Relaxed structures: CuGa2 with Fe on 1 of 7 Cu sites and Bi on 3 of 14 Ga sites

The cell and atoms relaxed within their starting symmetry. The learned potential PET-MAD chose the sites of any additives.

The crystal (Bi3Cu6FeGa11), relaxed in r2SCAN:
21
Lattice="6.9072 0.1011 0.184 1.4934 7.0648 0.0271 3.0219 2.1901 7.725" pbc="T T T"
Ga 5.041 1.983 0.479
Ga 7.516 4.55 1.045
Bi 2.338 1.222 1.438
Cu 6.11 6.547 1.624
Ga 5.09 3.949 2.055
Cu 3.564 5.796 2.42
Ga 8.048 7.434 2.883
Ga 2.298 3.616 3.009
Cu 7.091 5.002 3.511
Ga 6.153 2.583 4.079
Ga 5.232 6.643 4.09
Fe 4.338 4.29 4.454
Ga 3.437 1.926 4.835
Ga 9.286 6.006 4.759
Cu 8.612 3.797 5.709
Ga 6.377 4.878 5.926
Bi 9.076 8.329 6.329
Cu 5.069 2.794 6.464
Ga 3.606 4.8 6.821
Bi 6.178 7.309 7.508
Cu 9.696 2.396 7.833
